Relaxed structures from a DFT study of these cases:
- tetrakis(tert-butoxo)hafnium adsorbed on a full inhibitor layer of bis(dimethylamino)dimethylsilane (bound by SiMe2(NMe2)2 → SiC4H12N* + C2H6N*; 1.3 per nm²) on bare W(110)
- the reaction Hf(OtBu)4 → C16H35HfO4* + H* (by C-H scission; Hf(OtBu)4 = tetrakis(tert-butoxo)hafnium) at a full inhibitor layer of bis(dimethylamino)dimethylsilane (bound by SiMe2(NMe2)2 → SiC4H12N* + C2H6N*; 1.3 per nm²) on bare W(110)
- the reaction Hf(OtBu)4 → Hf(OtBu)3* + OtBu* (Hf(OtBu)4 = tetrakis(tert-butoxo)hafnium) at a full inhibitor layer of bis(dimethylamino)dimethylsilane (bound by SiMe2(NMe2)2 → SiC4H12N* + C2H6N*; 1.3 per nm²) on bare W(110)
- the reaction [C2H6N]* + Hf(OtBu)4 → OtBu* + [C2H6N]Hf(OtBu)3 (Hf(OtBu)4 = tetrakis(tert-butoxo)hafnium) at a full inhibitor layer of bis(dimethylamino)dimethylsilane (bound by SiMe2(NMe2)2 → SiC4H12N* + C2H6N*; 1.3 per nm²) on bare W(110)
- tetrakis(tert-butoxo)hafnium adsorbed on a full inhibitor layer of bis(dimethylamino)dimethylsilane (bound by SiMe2(NMe2)2 → SiC4H12N* + C2H6N*; 1.3 per nm²), less one molecule per cell, on bare W(110)
- the reaction Hf(OtBu)4 → C16H35HfO4* + H* (by C-H scission; Hf(OtBu)4 = tetrakis(tert-butoxo)hafnium) at a full inhibitor layer of bis(dimethylamino)dimethylsilane (bound by SiMe2(NMe2)2 → SiC4H12N* + C2H6N*; 1.3 per nm²), less one molecule per cell, on bare W(110)

They can include metastable forms and reference structures, such as a clean host or a free molecule. Learned potentials proposed many of the starting structures, and made any amorphous part.

A slab (C6H18N2SiW84), relaxed in r2SCAN+rVV10 with the first 42 atoms held:
111
Lattice="12.9382 0 0 -5.9863 11.47 0 0 0 25" pbc="T T F"
W 3.862 0.273 6
W 11.586 0.819 6
W 6.373 1.365 6
W 1.159 1.912 6
W 8.883 2.458 6
W 3.669 3.004 6
W -1.545 3.55 6
W 6.179 4.096 6
W 0.965 4.643 6
W 8.69 5.189 6
W 3.476 5.735 6
W -1.738 6.281 6
W 5.986 6.827 6
W 0.772 7.374 6
W 8.497 7.92 6
W 3.283 8.466 6
W -1.931 9.012 6
W 5.793 9.558 6
W 0.579 10.104 6
W -4.635 10.651 6
W 3.09 11.197 6
W 0 0 8.235
W 7.724 0.546 8.235
W 2.51 1.092 8.235
W 10.235 1.639 8.235
W 5.021 2.185 8.235
W -0.193 2.731 8.235
W 7.531 3.277 8.235
W 2.317 3.823 8.235
W 10.042 4.37 8.235
W 4.828 4.916 8.235
W -0.386 5.462 8.235
W 7.338 6.008 8.235
W 2.124 6.554 8.235
W -3.09 7.101 8.235
W 4.635 7.647 8.235
W -0.579 8.193 8.235
W 7.145 8.739 8.235
W 1.931 9.285 8.235
W -3.283 9.832 8.235
W 4.441 10.378 8.235
W -0.772 10.924 8.235
W 3.859 0.27 10.472
W 11.576 0.802 10.48
W 6.381 1.372 10.482
W 1.157 1.913 10.467
W 8.88 2.443 10.476
W 3.669 2.998 10.466
W -1.541 3.552 10.465
W 6.187 4.104 10.479
W 0.967 4.642 10.475
W 8.686 5.184 10.481
W 3.473 5.733 10.466
W -1.736 6.285 10.463
W 5.99 6.834 10.469
W 0.777 7.376 10.467
W 8.488 7.911 10.48
W 3.297 8.477 10.474
W -1.931 9.012 10.467
W 5.792 9.557 10.469
W 0.576 10.117 10.472
W -4.638 10.649 10.473
W 3.082 11.191 10.487
W 2.51 1.1 12.638
W 10.251 1.653 12.599
W 4.989 2.188 12.62
W -0.175 2.722 12.632
W 2.299 3.815 12.642
W 10.085 4.377 12.602
W 4.785 4.912 12.594
W -0.369 5.468 12.634
W 2.117 6.57 12.631
W -3.075 7.095 12.632
W 4.639 7.644 12.607
W -0.583 8.193 12.63
W 7.152 8.713 12.635
W 1.92 9.281 12.646
W -3.292 9.82 12.633
W -0.789 10.922 12.617
W -5.969 11.466 12.612
W 7.714 0.588 12.737
W 7.488 3.308 12.698
W 7.383 6.002 12.727
W 4.461 10.386 12.788
N 7.427 4.64 14.466
H 7.565 1.465 14.729
H 5.301 4.585 14.815
H 9.548 4.676 14.833
Si 2.518 10.417 14.861
N 4.357 10.512 15.056
H 10.499 1.155 15.23
C 7.782 0.62 15.434
C 6.257 4.607 15.362
C 8.588 4.675 15.372
H 4.511 8.416 15.357
H 11.986 0.265 15.562
H 6.015 9.322 15.593
C 10.9 0.246 15.692
C 4.933 9.342 15.753
H 6.827 0.407 15.917
H 6.263 3.702 15.984
H 8.58 3.801 16.036
H 6.249 5.491 16.011
H 8.587 5.588 15.98
H 2.24 8.238 16.101
H 8.467 1.07 16.158
H 0.81 9.26 16.189
C 1.901 9.266 16.226
H 10.666 0.259 16.766
H 4.723 9.396 16.828
H 2.214 9.636 17.209
